Relaxed structures: Li2SrSe2

In Li2SrSe2, every Li atom was replaced by Na or Cu. Each began in the structure of Li2SrSe2, and the atoms and the lattice relaxed within its symmetry.

Li2SrSe2 (P-3m1), relaxed in PBEsol (VASP):
{"group": "P-3m1", "cell": {"a": 4.289, "c": 7.084}, "sites": [["Li", "2d", "1/3", "2/3", 0.3785], ["Se", "2d", "1/3", "2/3", 0.7412], ["Sr", "1a", 0, 0, 0]]}

Li2SrSe2 (P-3m1), relaxed in WC (Quantum ESPRESSO):
{"group": "P-3m1", "cell": {"a": 4.293, "c": 7.087}, "sites": [["Li", "2d", "1/3", "2/3", 0.3786], ["Se", "2d", "1/3", "2/3", 0.742], ["Sr", "1a", 0, 0, 0]]}

Li2SrSe2 (P-3m1), relaxed in r2SCAN (GPAW):
{"group": "P-3m1", "cell": {"a": 4.339, "c": 7.163}, "sites": [["Li", "2d", "1/3", "2/3", 0.3796], ["Se", "2d", "1/3", "2/3", 0.7413], ["Sr", "1a", 0, 0, 0]]}

Cu2SrSe2 (P-3m1), relaxed in WC (Quantum ESPRESSO):
{"group": "P-3m1", "cell": {"a": 4.112, "c": 6.932}, "sites": [["Cu", "2d", "1/3", "2/3", 0.3686], ["Se", "2d", "1/3", "2/3", 0.7278], ["Sr", "1a", 0, 0, 0]]}
